Relaxed structures from a DFT study of MoSi2 (I4/mmm); C11b structure, in shear on (010) along [100]

They can include metastable forms, forms that only their symmetry keeps from distorting, and reference structures, such as a clean host or a free molecule. Many lattices were held, and may come from another functional.

The crystal (MoSi2), relaxed in r2SCAN with its shear strain held at 1.4% and its other strains free:
{"group": "Fmmm", "cell": {"a": 4.497, "b": 4.561, "c": 7.818}, "sites": [["Mo", "4a", 0, 0, 0], ["Si", "8i", 0, 0, 0.3353]]}

The crystal (MoSi2), relaxed in r2SCAN with its shear strain held at 3.5% and its other strains free:
{"group": "C2/m", "cell": {"a": 4.453, "b": 7.819, "c": 3.203, "beta": 133.95}, "sites": [["Mo", "2a", 0, 0, 0], ["Si", "4g", 0, 0.3352, 0]]}

The crystal (MoSi2), relaxed in r2SCAN with its shear strain held at 7% and its other strains free:
{"group": "C2/m", "cell": {"a": 4.383, "b": 7.825, "c": 3.202, "beta": 132.8}, "sites": [["Mo", "2a", 0, 0, 0], ["Si", "4g", 0, 0.3351, 0]]}

The crystal (MoSi2), relaxed in r2SCAN with its shear strain held at 10.5% and its other strains free:
{"group": "C2/m", "cell": {"a": 4.32, "b": 7.834, "c": 3.203, "beta": 131.56}, "sites": [["Mo", "2a", 0, 0, 0], ["Si", "4g", 0, 0.3348, 0]]}

The crystal (MoSi2), relaxed in r2SCAN with its shear strain held at 14% and its other strains free:
{"group": "C2/m", "cell": {"a": 4.265, "b": 7.846, "c": 3.202, "beta": 130.22}, "sites": [["Mo", "2a", 0, 0, 0], ["Si", "4g", 0, 0.3344, 0]]}

The crystal (MoSi2), relaxed in r2SCAN with its shear strain held at 17.5% and its other strains free:
{"group": "C2/m", "cell": {"a": 4.22, "b": 7.853, "c": 3.202, "beta": 128.76}, "sites": [["Mo", "2a", 0, 0, 0], ["Si", "4g", 0, 0.3341, 0]]}

The crystal (MoSi2), relaxed in r2SCAN with its shear strain held at 21% and its other strains free:
{"group": "C2/m", "cell": {"a": 4.178, "b": 7.871, "c": 3.2, "beta": 127.22}, "sites": [["Mo", "2a", 0, 0, 0], ["Si", "4g", 0, 0.3337, 0]]}

The crystal (MoSi2), relaxed in r2SCAN with its shear strain held at 24.5% and its other strains free:
{"group": "C2/m", "cell": {"a": 4.144, "b": 7.887, "c": 3.197, "beta": 125.6}, "sites": [["Mo", "2a", 0, 0, 0], ["Si", "4g", 0, 0.3331, 0]]}

The crystal (MoSi2), relaxed in r2SCAN with its shear strain held at 31.5% and its other strains free:
{"group": "C2/m", "cell": {"a": 4.095, "b": 7.937, "c": 3.181, "beta": 122.03}, "sites": [["Mo", "2a", 0, 0, 0], ["Si", "4g", 0, 0.3319, 0]]}

The crystal (MoSi2), relaxed in r2SCAN with its shear strain held at 35% and its other strains free:
{"group": "C2/m", "cell": {"a": 4.091, "b": 7.97, "c": 3.115, "beta": 119.17}, "sites": [["Mo", "2a", 0, 0, 0], ["Si", "4g", 0, 0.3313, 0]]}

The crystal (MoSi2), relaxed in r2SCAN with its shear strain held at 28% and its other strains free:
{"group": "C2/m", "cell": {"a": 4.115, "b": 7.912, "c": 3.189, "beta": 123.86}, "sites": [["Mo", "2a", 0, 0, 0], ["Si", "4g", 0, 0.3325, 0]]}

The crystal (MoSi2), relaxed in PBEsol with its shear strain held at 1.4% and its other strains free:
{"group": "C2/m", "cell": {"a": 4.483, "b": 7.824, "c": 3.192, "beta": 134.59}, "sites": [["Mo", "2a", 0, 0, 0], ["Si", "4g", 0, 0.3351, 0]]}

The crystal (MoSi2), relaxed in PBEsol with its shear strain held at 3.5% and its other strains free:
{"group": "C2/m", "cell": {"a": 4.438, "b": 7.825, "c": 3.192, "beta": 133.95}, "sites": [["Mo", "2a", 0, 0, 0], ["Si", "4g", 0, 0.335, 0]]}

The crystal (MoSi2), relaxed in PBEsol with its shear strain held at 7% and its other strains free:
{"group": "C2/m", "cell": {"a": 4.368, "b": 7.832, "c": 3.191, "beta": 132.8}, "sites": [["Mo", "2a", 0, 0, 0], ["Si", "4g", 0, 0.3349, 0]]}

The crystal (MoSi2), relaxed in PBEsol with its shear strain held at 10.5% and its other strains free:
{"group": "C2/m", "cell": {"a": 4.306, "b": 7.84, "c": 3.19, "beta": 131.54}, "sites": [["Mo", "2a", 0, 0, 0], ["Si", "4g", 0, 0.3346, 0]]}

The crystal (MoSi2), relaxed in PBEsol with its shear strain held at 14% and its other strains free:
{"group": "C2/m", "cell": {"a": 4.25, "b": 7.854, "c": 3.189, "beta": 130.18}, "sites": [["Mo", "2a", 0, 0, 0], ["Si", "4g", 0, 0.3342, 0]]}

The crystal (MoSi2), relaxed in PBEsol with its shear strain held at 17.5% and its other strains free:
{"group": "C2/m", "cell": {"a": 4.202, "b": 7.866, "c": 3.186, "beta": 128.7}, "sites": [["Mo", "2a", 0, 0, 0], ["Si", "4g", 0, 0.3339, 0]]}

The crystal (MoSi2), relaxed in PBEsol with its shear strain held at 21% and its other strains free:
{"group": "C2/m", "cell": {"a": 4.162, "b": 7.883, "c": 3.182, "beta": 127.12}, "sites": [["Mo", "2a", 0, 0, 0], ["Si", "4g", 0, 0.3336, 0]]}

The crystal (MoSi2), relaxed in PBEsol with its shear strain held at 24.5% and its other strains free:
{"group": "C2/m", "cell": {"a": 4.126, "b": 7.899, "c": 3.176, "beta": 125.46}, "sites": [["Mo", "2a", 0, 0, 0], ["Si", "4g", 0, 0.333, 0]]}

The crystal (MoSi2), relaxed in PBEsol with its shear strain held at 31.5% and its other strains free:
{"group": "C2/m", "cell": {"a": 4.079, "b": 7.951, "c": 3.144, "beta": 121.63}, "sites": [["Mo", "2a", 0, 0, 0], ["Si", "4g", 0, 0.3319, 0]]}

The crystal (MoSi2), relaxed in PBEsol with its shear strain held at 35% and its other strains free:
{"group": "C2/m", "cell": {"a": 4.486, "b": 7.819, "c": 2.586, "beta": 109.12}, "sites": [["Mo", "2a", 0, 0, 0], ["Si", "4g", 0, 0.3372, 0]]}

The crystal (MoSi2), relaxed in PBEsol with its shear strain held at 28% and its other strains free:
{"group": "C2/m", "cell": {"a": 4.099, "b": 7.923, "c": 3.161, "beta": 123.58}, "sites": [["Mo", "2a", 0, 0, 0], ["Si", "4g", 0, 0.3325, 0]]}

The crystal (MoSi2), relaxed in RPBE with its shear strain held at 1.4% and its other strains free:
{"group": "C2/m", "cell": {"a": 4.536, "b": 7.899, "c": 3.229, "beta": 134.59}, "sites": [["Mo", "2a", 0, 0, 0], ["Si", "4g", 0, 0.335, 0]]}

The crystal (MoSi2), relaxed in RPBE with its shear strain held at 3.5% and its other strains free:
{"group": "C2/m", "cell": {"a": 4.491, "b": 7.901, "c": 3.23, "beta": 133.95}, "sites": [["Mo", "2a", 0, 0, 0], ["Si", "4g", 0, 0.335, 0]]}

The crystal (MoSi2), relaxed in RPBE with its shear strain held at 7% and its other strains free:
{"group": "C2/m", "cell": {"a": 4.42, "b": 7.907, "c": 3.23, "beta": 132.81}, "sites": [["Mo", "2a", 0, 0, 0], ["Si", "4g", 0, 0.3348, 0]]}

The crystal (MoSi2), relaxed in RPBE with its shear strain held at 10.5% and its other strains free:
{"group": "C2/m", "cell": {"a": 4.357, "b": 7.916, "c": 3.23, "beta": 131.56}, "sites": [["Mo", "2a", 0, 0, 0], ["Si", "4g", 0, 0.3345, 0]]}

The crystal (MoSi2), relaxed in RPBE with its shear strain held at 14% and its other strains free:
{"group": "C2/m", "cell": {"a": 4.302, "b": 7.928, "c": 3.23, "beta": 130.22}, "sites": [["Mo", "2a", 0, 0, 0], ["Si", "4g", 0, 0.3341, 0]]}

The crystal (MoSi2), relaxed in RPBE with its shear strain held at 17.5% and its other strains free:
{"group": "C2/m", "cell": {"a": 4.256, "b": 7.937, "c": 3.229, "beta": 128.75}, "sites": [["Mo", "2a", 0, 0, 0], ["Si", "4g", 0, 0.3338, 0]]}

The crystal (MoSi2), relaxed in RPBE with its shear strain held at 21% and its other strains free:
{"group": "C2/m", "cell": {"a": 4.214, "b": 7.959, "c": 3.226, "beta": 127.2}, "sites": [["Mo", "2a", 0, 0, 0], ["Si", "4g", 0, 0.3335, 0]]}

The crystal (MoSi2), relaxed in RPBE with its shear strain held at 24.5% and its other strains free:
{"group": "C2/m", "cell": {"a": 4.18, "b": 7.973, "c": 3.223, "beta": 125.57}, "sites": [["Mo", "2a", 0, 0, 0], ["Si", "4g", 0, 0.3329, 0]]}

The crystal (MoSi2), relaxed in RPBE with its shear strain held at 31.5% and its other strains free:
{"group": "C2/m", "cell": {"a": 4.13, "b": 8.029, "c": 3.2, "beta": 121.9}, "sites": [["Mo", "2a", 0, 0, 0], ["Si", "4g", 0, 0.3316, 0]]}

The crystal (MoSi2), relaxed in RPBE with its shear strain held at 35% and its other strains free:
{"group": "C2/m", "cell": {"a": 4.543, "b": 7.908, "c": 2.622, "beta": 109.16}, "sites": [["Mo", "2a", 0, 0, 0], ["Si", "4g", 0, 0.3374, 0]]}

The crystal (MoSi2), relaxed in RPBE with its shear strain held at 28% and its other strains free:
{"group": "C2/m", "cell": {"a": 4.151, "b": 8.002, "c": 3.211, "beta": 123.76}, "sites": [["Mo", "2a", 0, 0, 0], ["Si", "4g", 0, 0.3323, 0]]}
